Relaxed structures: Nb(110) on Al-ended Ti3AlC2(0001) (312 MAX structure)

The metal film is strained to fit the substrate, and the learned potential PET-MAD placed it. DFT then relaxed the substrate's upper half and the film's two nearest planes, with the rest of the film rigid.

The substrate's slab alone (16 Al, 32 C and 48 Ti atoms), relaxed in r2SCAN+rVV10:
96
Lattice="-4.5959 2.6534 0 -6.1278 -10.6137 0 0 0 36.9453" pbc="T T F"
Ti -6.128 -8.845 5.5
Ti -7.66 -6.191 5.5
Ti -4.596 -6.191 5.5
Ti -6.128 -3.538 5.5
Ti -3.064 -3.538 5.5
Ti -4.596 -0.884 5.5
Ti -1.532 -0.884 5.5
Ti -3.064 1.769 5.5
C -9.191 -7.076 6.523
C -6.128 -7.076 6.523
C -7.66 -4.422 6.523
C -4.596 -4.423 6.523
C -6.128 -1.769 6.523
C -3.064 -1.769 6.523
C -4.596 0.884 6.523
C -1.532 0.884 6.523
Ti -7.66 -7.961 7.852
Ti -4.596 -7.961 7.852
Ti -6.128 -5.307 7.852
Ti -3.064 -5.307 7.852
Ti -4.596 -2.654 7.852
Ti -1.532 -2.654 7.852
Ti -3.064 0 7.852
Ti 0 0 7.852
C -6.128 -8.845 9.13
C -7.66 -6.192 9.13
C -4.596 -6.192 9.13
C -6.128 -3.538 9.13
C -3.064 -3.538 9.13
C -4.596 -0.885 9.13
C -1.532 -0.885 9.13
C -3.064 1.769 9.13
Ti -9.192 -7.076 10.205
Ti -6.128 -7.076 10.205
Ti -7.66 -4.423 10.205
Ti -4.596 -4.423 10.205
Ti -6.128 -1.769 10.205
Ti -3.064 -1.769 10.205
Ti -4.596 0.884 10.205
Ti -1.532 0.884 10.205
Al -7.66 -7.96 12.492
Al -4.596 -7.96 12.492
Al -6.128 -5.307 12.492
Al -3.064 -5.307 12.492
Al -4.596 -2.653 12.492
Al -1.532 -2.653 12.492
Al -3.064 0 12.492
Al 0 0 12.492
Ti -9.192 -7.076 14.775
Ti -6.128 -7.076 14.775
Ti -7.66 -4.422 14.775
Ti -4.596 -4.422 14.775
Ti -6.128 -1.769 14.775
Ti -3.064 -1.769 14.775
Ti -4.596 0.884 14.775
Ti -1.532 0.884 14.775
C -6.128 -8.845 15.848
C -7.66 -6.191 15.848
C -4.596 -6.191 15.848
C -6.128 -3.538 15.848
C -3.064 -3.538 15.848
C -4.596 -0.884 15.848
C -1.532 -0.884 15.848
C -3.064 1.769 15.848
Ti -7.66 -7.96 17.145
Ti -4.596 -7.96 17.145
Ti -6.128 -5.307 17.145
Ti -3.064 -5.307 17.145
Ti -4.596 -2.653 17.145
Ti -1.532 -2.653 17.145
Ti -3.064 0 17.145
Ti 0 0 17.145
C -9.192 -7.076 18.424
C -6.128 -7.076 18.424
C -7.66 -4.422 18.424
C -4.596 -4.423 18.424
C -6.128 -1.769 18.424
C -3.064 -1.769 18.424
C -4.596 0.884 18.424
C -1.532 0.884 18.424
Ti -6.128 -8.845 19.513
Ti -7.66 -6.191 19.513
Ti -4.596 -6.191 19.513
Ti -6.128 -3.538 19.513
Ti -3.064 -3.538 19.513
Ti -4.596 -0.884 19.513
Ti -1.532 -0.884 19.513
Ti -3.064 1.769 19.513
Al -7.66 -7.96 21.748
Al -4.596 -7.96 21.748
Al -6.128 -5.307 21.748
Al -3.064 -5.307 21.748
Al -4.596 -2.653 21.748
Al -1.532 -2.653 21.748
Al -3.064 0 21.748
Al 0 0 21.748

The strained film alone (36 Nb atoms), relaxed in r2SCAN+rVV10:
36
Lattice="-4.5959 2.6534 0 -6.1278 -10.6137 0 0 0 36.9453" pbc="T T F"
Nb -6.042 -9.217 23.558
Nb -7.914 -6.563 23.558
Nb -5.191 -6.563 23.558
Nb -7.063 -3.91 23.558
Nb -4.339 -3.91 23.558
Nb -6.212 -1.256 23.558
Nb -3.488 -1.256 23.558
Nb -0.765 -1.256 23.558
Nb -2.637 1.397 23.558
Nb -9.704 -7.89 25.915
Nb -6.981 -7.89 25.915
Nb -8.853 -5.236 25.915
Nb -6.13 -5.236 25.915
Nb -3.406 -5.236 25.915
Nb -5.279 -2.583 25.915
Nb -2.555 -2.583 25.915
Nb -4.428 0.071 25.915
Nb -1.704 0.071 25.915
Nb -6.047 -9.215 28.334
Nb -7.919 -6.562 28.334
Nb -5.196 -6.562 28.334
Nb -7.068 -3.908 28.334
Nb -4.345 -3.908 28.334
Nb -6.217 -1.255 28.334
Nb -3.494 -1.255 28.334
Nb -0.77 -1.255 28.334
Nb -2.642 1.398 28.334
Nb -9.707 -7.889 30.664
Nb -6.983 -7.889 30.664
Nb -8.855 -5.235 30.664
Nb -6.132 -5.235 30.664
Nb -3.409 -5.235 30.664
Nb -5.281 -2.582 30.664
Nb -2.557 -2.582 30.664
Nb -4.43 0.072 30.664
Nb -1.706 0.072 30.664
